Relaxed structures: amorphous Sb28Ge20S47Te5

A learned potential made each cell by melting and quenching, and DFT then relaxed it at 0 K.

A cell of the glass, with its volume free (20 Ge, 47 S, 28 Sb and 5 Te atoms), relaxed in r2SCAN+rVV10:
100
Lattice="14.2693 0 0 0 14.2693 0 0 0 14.2693" pbc="T T T"
S 13.892 7.793 0.384
S 11.052 5.881 0.542
S 3.87 12.271 0.527
S 0.713 0.344 0.78
Sb 6.232 4.986 1.074
Sb 3.832 2.617 1.293
S 10.864 9.478 1.325
S 8.405 12.668 1.362
S 5.764 8.604 1.453
Sb 7.891 7.336 1.607
Ge 12.057 7.588 1.625
S 2.547 9.004 2.235
Ge 2.997 11.194 2.276
Sb 6.797 14.256 2.401
Sb 2.263 0.569 2.728
Sb 8.744 2.149 2.663
S 0.881 11.908 2.767
Ge 11.825 3.63 3.118
S 0.031 4.063 3.077
Ge 4.389 8.021 3.066
S 12.39 1.301 3.234
S 3.782 5.868 3.252
Ge 9.111 11.826 3.309
Ge 0.392 6.513 3.443
S 11.261 11.911 3.667
Sb 6.964 4.111 3.784
S 12.416 7.209 3.75
S 4.539 11.815 3.751
Ge 0.134 1.912 3.966
S 7.937 10.07 4.098
Sb 5.043 2.014 4.363
Ge 1.184 11.912 4.976
S 8.374 13.255 4.952
S 5.086 8.448 5.146
S 3.109 3.191 5.375
S 11.481 4.097 5.441
Ge 4.272 10.525 5.614
Sb 3.67 5.559 5.732
S 2.051 10.011 5.679
S 2.408 13.636 5.75
Sb 9.946 2.211 5.83
Ge 10.801 12.895 5.79
S 13.582 12.51 6.031
Ge 7.933 11.242 6.055
Te 0.739 5.907 6.179
S 14.153 1.976 6.296
Sb 6.593 1.101 6.639
Ge 8.328 4.379 6.62
Ge 0.531 14.226 6.869
S 9.902 10.955 7.016
S 13.402 9.411 7.295
Sb 5.957 3.547 7.806
Sb 5.812 11.253 7.82
Ge 0.573 7.864 7.966
Sb 4.602 13.901 8.041
S 9.634 3.002 8.231
Te 10.199 6.955 8.168
Sb 11.574 4.546 8.627
S 2.514 8.577 8.772
S 6.369 6.507 8.924
S 11.77 12.617 8.929
Sb 1.722 10.943 9.048
S 3.045 5.328 9.122
S 0.932 14.095 9.099
Sb 12.22 10.169 9.423
S 13.867 6.715 9.636
Te 8.036 12.759 9.727
S 12.598 1.785 9.846
S 8.357 9.341 9.853
Ge 13.141 13.905 10.071
Sb 7.212 2.714 10.277
Sb 8.402 6.926 10.345
Ge 4.817 5.883 10.408
Sb 5.905 0.121 10.581
Ge 1.446 5.856 10.631
S 0.013 10.405 10.739
S 10.78 4.456 11.085
Te 3.621 11.286 11.122
S 0.704 3.851 11.238
Ge 11.346 2.373 11.591
S 4.567 7.668 11.71
Sb 7.568 10.767 11.684
Te 5.184 3.815 11.923
S 11.343 8.253 11.943
S 9.909 0.7 12.012
S 2.6 0.489 12.141
S 13.289 13.258 12.203
Sb 2.326 7.45 12.638
S 9.8 11.215 12.684
Sb 12.62 6.399 12.98
Sb 1.978 12.586 13.128
S 8.146 8.043 13.52
Ge 10.087 9.178 13.532
S 12.313 2.378 13.61
Sb 11.582 0.005 13.703
Sb 0.614 4.121 13.68
Ge 1.972 1.803 13.867
S 2.717 5.425 13.986
Sb 5.896 1.084 14.177
Sb 8.044 3.08 14.238

A cell of the glass, with its volume free (20 Ge, 47 S, 28 Sb and 5 Te atoms), relaxed in r2SCAN+rVV10:
100
Lattice="13.9925 0 0 0 13.9925 0 0 0 13.9925" pbc="T T T"
S 9.756 0.858 0.524
S 6.245 13.708 0.512
Sb 13.385 0.476 0.572
Ge 7.112 4.54 0.613
S 10.252 4.451 0.557
S 12.67 6.883 0.571
S 4.908 3.641 0.706
S 3.419 6.966 1.052
Sb 2.038 1.313 1.454
S 13.311 3.144 1.512
S 11.958 10.166 1.61
S 3.031 13.055 1.555
Sb 0.21 5.514 2.012
Ge 13.972 11.312 2.038
Sb 6.783 11.708 2.041
Ge 4.246 5.196 2.111
S 7.964 2.96 2.849
S 8.806 9.339 2.821
S 12.862 13.406 2.926
S 6.051 6.216 3.093
Te 1.309 8.231 3.225
Ge 10.407 6.651 3.362
Sb 11.858 3.033 3.536
S 2.775 4.407 3.605
Sb 8.818 13.139 3.558
Sb 10.845 10.429 3.731
Sb 3.822 10.149 3.918
S 12.434 5.392 4.036
S 5.351 12.204 4.129
Sb 6.83 1.153 4.172
Ge 7.305 4.656 4.155
Sb 0.717 0.272 4.538
S 1.963 11.52 4.847
Ge 2.859 6.426 4.851
Sb 7.483 8.98 4.868
S 13.667 2.505 5.129
S 9.077 5.61 5.088
S 11.246 8.239 5.067
Sb 0.15 9.852 5.225
S 10.334 1.212 5.71
Sb 7.59 11.71 5.797
S 6.078 3.848 5.856
S 3.455 0.523 6.012
S 1.18 6.179 6.427
Sb 5.353 6.246 6.58
Te 4.102 9.15 6.597
Sb 8.193 1.892 6.727
Ge 9.515 8.497 6.709
Sb 13.393 12.946 6.769
S 9.928 10.921 7.071
Sb 3.276 2.637 7.28
Sb 12.042 1.399 7.509
Sb 1.445 8.382 7.464
Sb 3.478 12.635 7.659
Sb 6.297 13.738 7.921
S 11.211 5.176 7.959
S 1.307 2.091 8.62
Sb 7.48 5.952 8.719
S 6.936 9.642 8.709
Te 3.575 5.612 8.751
Sb 9.313 3.859 8.856
S 10.391 0.202 8.969
S 12.652 8.096 8.982
Sb 1.111 13.664 9.019
Ge 9.828 10.898 9.375
Te 5.062 1.91 9.456
Ge 4.987 10.539 9.673
Ge 12.197 6.027 9.769
S 11.981 11.46 9.923
Ge 7.828 12.52 9.868
S 0.064 4.87 10.21
Sb 8.601 8.556 10.198
Sb 5.618 4.747 10.519
S 1.174 10.57 10.458
S 4.325 8.572 10.642
Sb 12.981 9.486 11.024
Ge 10.887 0.239 11.253
S 8.355 0.284 11.37
S 6.254 11.672 11.428
S 10.948 2.648 11.515
S 10.842 6.332 11.529
Ge 2.528 9.294 11.715
S 3.07 13.563 11.891
S 0.156 1.811 12.035
Ge 13.749 4.017 12.261
Ge 7.712 10.124 12.343
S 1.311 7.619 12.389
Sb 2.641 1.918 12.63
Te 7.164 6.667 12.644
S 7.48 3.136 12.726
Ge 3.106 6.124 12.821
Ge 9.595 2.746 13.244
Ge 11.875 5.293 13.259
S 3.367 10.339 13.532
Ge 8.198 13.557 13.514
S 1.506 4.511 13.628
S 0.095 12.129 13.632
Ge 2.377 12.309 13.574
S 9.045 11.478 13.684
S 6.627 8.755 13.768

A cell of the glass, with its volume free (20 Ge, 47 S, 28 Sb and 5 Te atoms), relaxed in r2SCAN+rVV10:
100
Lattice="14.0941 0 0 0 14.0941 0 0 0 14.0941" pbc="T T T"
S 13.057 10.765 0.136
S 4.399 7.825 0.436
Ge 4.669 12.128 0.43
S 7.906 7.668 0.492
Sb 5.723 0.763 0.78
S 12.304 2.655 1.045
Ge 6.069 6.447 0.961
S 7.731 2.279 1.377
S 11.349 8.149 1.444
Ge 0.594 12.896 1.513
Ge 1.129 10.399 1.591
Sb 12.073 5.191 1.754
Ge 11.463 10.527 1.931
S 2.4 0.202 2.022
Sb 2.629 7.102 1.993
Ge 8.019 10.972 2.115
Ge 9.33 7.703 2.241
S 5.727 10.675 2.177
S 12.841 13.654 2.619
Sb 3.794 4.545 2.766
S 6.056 5.61 3.005
Sb 8.709 13.358 3.16
S 6.297 14.041 3.228
S 9.4 5.76 3.339
Sb 13.6 2.408 3.463
S 8.681 9.372 3.591
S 13.559 4.928 3.671
S 12.99 10.234 3.787
Ge 2.379 11.141 3.86
Ge 5.026 12.131 3.93
S 11.189 2.17 4.048
Sb 4.116 7.913 4.35
Ge 13.21 12.341 4.383
S 1.171 12.62 5.209
Te 3.021 5.484 5.291
S 2.323 9.377 5.303
Ge 9.615 6.419 5.508
Te 3.297 1.538 5.652
S 6.253 11.558 5.722
Sb 8.704 12.152 5.822
S 6.666 3.483 5.869
S 11.295 7.823 5.905
S 11.675 12.993 5.883
S 14 1.605 6.034
Sb 11.53 1.432 6.344
Sb 7.173 7.005 6.459
S 10.099 4.527 6.648
S 8.518 0.317 6.753
Ge 1.558 3.036 7.146
Sb 5.373 2.121 7.418
Sb 13.575 10.303 7.586
Sb 3.827 10.693 7.603
Sb 7.891 4.485 7.784
Te 8.203 9.101 8.039
Te 4.595 7.933 8.331
Sb 1.769 7.011 8.355
Sb 10.971 7.351 8.366
S 4.294 4.123 8.467
S 13.209 6.172 8.625
Sb 13.368 12.976 8.655
Sb 2.117 13.418 8.861
Ge 8.331 0.135 9.148
S 11.745 9.605 9.08
S 5.406 11.806 9.211
S 1.487 1.769 9.268
Sb 1.6 9.753 9.42
S 9.229 12.051 9.523
S 10.683 0.902 9.937
S 10.374 4.092 10.238
Sb 3.248 3.188 10.481
S 7.425 6.206 10.768
Sb 7.657 8.67 10.806
Sb 2.113 5.807 10.932
S 12.727 12.243 11.032
Ge 10.576 13.021 11.015
Sb 13.243 5.988 11.122
Sb 4.753 8.378 11.101
Ge 4.457 11.04 11.075
Ge 9.431 5.595 11.547
S 10.618 7.435 11.482
Sb 2.102 12.256 11.57
S 13.231 2.753 11.657
S 7.351 2.381 11.783
S 14.084 8.334 11.797
Ge 10.779 2.431 11.859
Sb 12.122 9.719 12.109
Sb 7.057 14.004 12.324
S 3.502 0.139 12.491
S 5.96 11.319 12.782
Sb 9.671 13.454 13.549
S 9.451 4.748 13.64
S 5.725 4.794 13.585
S 0.097 13.954 13.643
Ge 13.814 3.411 13.656
Ge 7.568 3.515 13.666
Te 9.048 10.692 13.792
Ge 2.037 0.861 14.016
S 1.922 3.082 13.992
S 13.832 5.607 14.082
S 2.854 10.822 14.077

A cell of the glass, with its volume free (20 Ge, 47 S, 28 Sb and 5 Te atoms), relaxed in r2SCAN+rVV10:
100
Lattice="14.0345 0 0 0 14.0345 0 0 0 14.0345" pbc="T T T"
Ge 7.527 13.833 0.021
S 5.332 13.248 0.168
S 10.955 1.018 0.324
Ge 9.479 2.74 0.332
S 7.463 7.485 0.866
S 2.097 3.374 1.035
Sb 3.159 8.702 0.958
Ge 13.307 7.64 1.08
S 11.609 8.974 1.305
Sb 0.61 12.078 1.451
S 0.117 0.516 1.56
Sb 2.526 1.113 1.854
Ge 12.185 2.587 2.042
S 8.333 13.445 2.02
S 5.446 2.485 2.195
S 4.028 6.635 2.196
S 0.973 8.701 2.151
Sb 5.743 11.601 2.238
S 9.782 3.263 2.505
S 3.508 10.62 2.51
Ge 10.206 5.737 2.573
Ge 6.123 7.142 2.611
Te 13.011 5.563 2.859
S 7.048 5.343 3.594
Sb 6.905 0.921 3.693
Sb 11.53 12.094 3.745
S 13.922 11.737 3.758
S 4.999 13.343 3.867
S 5.951 8.868 4.038
Sb 4.392 3.671 4.059
S 11.256 0.479 4.179
S 2.604 1.903 4.308
S 9.455 9.414 4.273
S 10.271 5.651 4.941
S 1.696 6.275 5.137
S 13.045 8.782 5.175
Ge 8.171 6.201 5.377
Ge 7.703 8.578 5.396
S 13.295 3.104 5.518
S 5.994 2.602 5.627
Sb 13.327 6.375 5.668
Ge 12.537 1.065 5.906
Ge 11.031 9.437 5.893
Te 8.013 12.753 5.866
Te 2.673 10.295 6.001
S 11.423 11.624 6.192
Ge 1.413 2.635 6.318
Te 0.707 13.94 6.614
Sb 3.024 7.64 6.753
Sb 9.102 3.148 6.882
Sb 5.514 12.829 7.023
S 6.755 9.36 7.218
S 7.762 5.248 7.323
S 11.061 0.854 7.581
S 10.341 8.406 7.716
Sb 0.465 10.133 7.922
Sb 5.457 2.086 8.099
S 1.193 7.812 8.431
Ge 8.898 12.729 8.415
S 10.678 4.217 8.46
S 7.845 1.805 8.55
Sb 5.165 4.936 8.769
Sb 8.633 9.92 8.787
Ge 11.612 2.344 9.204
S 6.665 12.491 9.151
Ge 0.686 0.477 9.336
S 13.779 2.64 9.516
S 1.833 11.257 9.713
S 3.047 4.234 9.862
S 13.008 13.132 9.973
S 4.813 9.596 10.167
Sb 8.111 7.196 10.399
Sb 3.572 13.679 10.35
Ge 12.918 9.266 10.491
Sb 7.245 4.449 10.794
Te 12.361 6.62 10.825
S 5.189 1.5 10.992
S 10.51 1.609 10.982
S 10.813 10.063 11.016
Sb 2.417 9.397 11.141
Ge 5.935 8.155 11.562
Ge 3.88 3.252 11.676
Sb 5.239 11.72 11.854
S 4.28 6.731 12.084
Ge 13.413 13.453 12.167
Ge 12.238 1.65 12.47
Sb 9.952 8.246 12.485
S 8.533 12.595 12.485
S 13.92 9.69 12.626
Sb 1.518 2.785 12.725
Sb 1.995 13.97 12.746
S 3.099 10.956 12.927
Sb 13.986 5.99 13.001
Sb 5.536 4.835 13.071
S 10.192 4.496 13.214
S 7.561 1.995 13.496
Ge 12.374 3.909 13.747
Sb 12.392 11.342 13.724
Sb 6.26 9.442 13.876
Sb 8.864 10.607 13.961

A cell of the glass, with its volume free (20 Ge, 47 S, 28 Sb and 5 Te atoms), relaxed in r2SCAN+rVV10:
100
Lattice="14.0912 0 0 0 14.0912 0 0 0 14.0912" pbc="T T T"
S 13.575 9.732 0.067
Ge 6.471 8.476 0.426
S 12.671 5.374 0.529
Sb 8.406 13.941 0.454
S 5.044 3.681 0.678
Sb 10.651 6.62 0.979
Ge 4.914 12.673 0.956
S 13.842 0.823 1.329
Sb 1.009 12.756 1.412
Sb 8.811 4.414 1.573
S 6.403 0.275 1.727
Te 10.612 2.207 1.725
S 9.437 12.123 1.75
S 4.708 7.423 1.768
S 1.654 5.565 1.923
S 2.603 10.134 1.92
S 3.129 13.87 2.212
Sb 2.458 3.251 2.36
S 5.908 10.913 2.441
Ge 5.724 5.023 2.484
S 8.463 8.482 2.837
Sb 13.504 5.461 2.877
S 13.313 7.947 2.998
Ge 4.232 9.374 3.27
Sb 8.174 10.83 3.601
S 10.004 5.163 3.71
S 4.218 4.017 3.942
S 11.292 10.626 3.912
S 0.816 2.601 4.19
Sb 7.504 2.397 4.273
Sb 10.387 1.83 4.595
Ge 11.859 8.512 4.6
S 13.092 13.701 4.594
Sb 9.418 7.327 4.82
Sb 3.204 13.265 4.762
Sb 0.679 11.817 4.938
S 9.615 13.591 5.122
Ge 11.495 12.4 5.34
S 1.245 5.902 5.652
Te 6.258 0.427 5.774
Sb 2.379 1.818 5.861
Sb 2.796 9.519 6.006
S 6.75 8.769 6.075
Sb 7.242 4.553 6.187
Sb 3.413 6.757 6.43
S 11.927 5.483 6.522
S 12.974 8.858 6.51
Sb 5.332 10.666 6.845
Ge 13.713 6.786 6.897
S 0.565 1.051 7.441
S 5.212 3.93 7.404
S 11.771 11.719 7.465
S 3.308 12.871 7.632
Ge 7.427 7.28 7.71
S 10.498 2.569 7.766
Sb 0.78 12.472 7.816
Ge 5.509 1.764 7.873
S 1.381 9.853 8.098
S 8.204 12.162 8.068
Ge 8.592 3.613 8.335
Sb 12.422 3.97 8.436
Sb 10.207 13.461 8.493
Te 9.728 8.484 8.829
Ge 3.715 0.508 9.124
S 0.144 6.597 9.057
S 7.483 1.743 9.171
Sb 2.674 6.448 9.216
S 5.78 7.613 9.345
Ge 8.064 10.434 9.5
S 1.753 3.417 9.644
Ge 1.305 1.166 9.737
Ge 2.785 9.073 9.712
Sb 5.269 10.1 9.689
S 11.341 5.201 10.29
S 5.191 13.349 10.297
Ge 9.109 4.854 10.435
S 12.543 10.473 10.888
S 10.345 13.173 10.97
S 5.439 3.835 11.074
Sb 8.061 7.322 11.115
Ge 6.985 2.226 11.508
Ge 8.909 11.502 11.573
S 1.917 9.792 11.673
Sb 0.77 4.076 11.81
Te 12.752 2.088 11.856
Sb 13.815 8.645 11.967
S 8.914 3.295 12.081
Ge 5.506 0.141 12.381
Te 10.65 7.666 12.413
S 3.324 6.087 12.515
S 7.132 12.45 12.82
Ge 5.158 5 12.969
S 2.153 2.501 13.108
S 4.913 9.445 13.1
Sb 12.204 11.508 13.086
S 1.43 13.08 13.065
Ge 0.488 1.018 13.332
S 6.984 6.246 13.414
Sb 9.724 10.081 13.753
Sb 2.958 8.325 14.049

A cell of the glass, with its volume free (20 Ge, 47 S, 28 Sb and 5 Te atoms), relaxed in r2SCAN+rVV10:
100
Lattice="14.0702 0 0 0 14.0702 0 0 0 14.0702" pbc="T T T"
S 2.746 1.995 0.138
Ge 6.484 8.297 0.143
Ge 8.712 1.573 0.229
Sb 7.359 4.838 0.297
S 10.839 0.806 0.619
S 13.002 3.397 0.721
S 4.606 7.453 0.959
Sb 0.87 0.762 1.132
Sb 12.474 6.544 1.337
S 0.869 6.62 1.294
Ge 1.31 9.701 1.282
Te 2.274 12.38 1.48
S 9.262 5.558 1.69
Sb 3.88 3.187 1.975
Te 8.217 8.924 1.963
S 7.81 2.254 2.138
Ge 11.591 2.387 2.144
Te 9.185 12.498 2.214
Ge 3.758 9.155 2.333
Sb 12.034 9.305 2.426
Ge 9.522 3.63 2.816
S 12.748 12.766 2.778
Sb 6.53 12.949 2.967
S 4.092 1.089 3.259
S 1.937 3.716 3.335
Ge 1.659 5.943 3.315
S 0.231 9.526 3.446
S 12.081 5.361 3.459
Sb 6.155 10.101 3.508
Ge 12.561 0.736 3.794
Ge 3.386 7.47 4.2
S 5.404 6.393 4.269
Sb 0.71 12.229 4.275
Sb 10.716 11.887 4.49
S 10.973 8.889 4.69
S 0.467 0.75 4.826
Ge 13.795 5.982 4.839
Sb 9.101 7.243 4.818
S 8.954 4.016 4.859
S 7.099 14.068 5.069
S 10.861 0.372 5.219
Sb 5.348 1.766 5.267
Ge 7.391 9.181 5.685
Te 3.922 11.712 5.657
S 13.959 4.03 6.012
S 8.573 11.141 6.128
S 13.287 11.668 6.384
Sb 13.286 7.931 6.539
Sb 2.181 8.371 6.484
Sb 5.988 5.745 6.594
Sb 10.834 3.414 6.716
Sb 3.578 0.146 6.94
S 3.919 4.628 7.078
S 9.475 7.251 7.348
Sb 12.869 13.916 7.256
S 8.527 3.245 7.566
Ge 11.422 6.078 7.626
Sb 5.571 8.523 7.579
Sb 5.788 12.545 7.682
Sb 10.132 10.449 8.004
Ge 0.679 4.541 8.073
S 10.554 13.017 8.236
S 1.42 2.428 8.501
Sb 2.629 6.369 8.49
S 5.247 1.935 9.086
S 11.672 2.473 9.134
S 2.592 10.91 9.102
Sb 7.393 0.848 9.647
S 8.227 10.745 9.561
Ge 12.874 4.274 9.666
S 13.773 13.365 9.68
S 0.523 7.934 9.769
Sb 7.42 8.383 9.827
S 11.424 5.962 9.927
Ge 4.536 11.621 9.943
Sb 8.827 3.45 9.97
S 6.785 4.987 10.075
Ge 11.789 12.682 10.136
Ge 5.217 3.547 10.64
Ge 1.897 9.392 10.6
S 11.675 10.472 10.575
Sb 1.848 2.41 10.917
S 3.235 4.491 10.995
Ge 5.398 9.594 11.121
S 3.669 8.21 11.39
S 14.012 3.954 11.639
S 10.355 13.534 11.616
Ge 6.171 0.53 11.974
Te 3.99 13.208 11.991
S 1.098 10.753 12.2
Sb 10.079 11.156 12.392
S 5.578 2.598 12.661
Sb 12.28 2.098 12.785
S 7.513 6.819 12.877
S 13.995 0.354 12.951
S 9.01 3.402 13.069
S 6.188 10.248 13.159
Sb 13.417 9.434 13.288
S 7.567 13.852 13.629
S 11.986 11.334 13.915
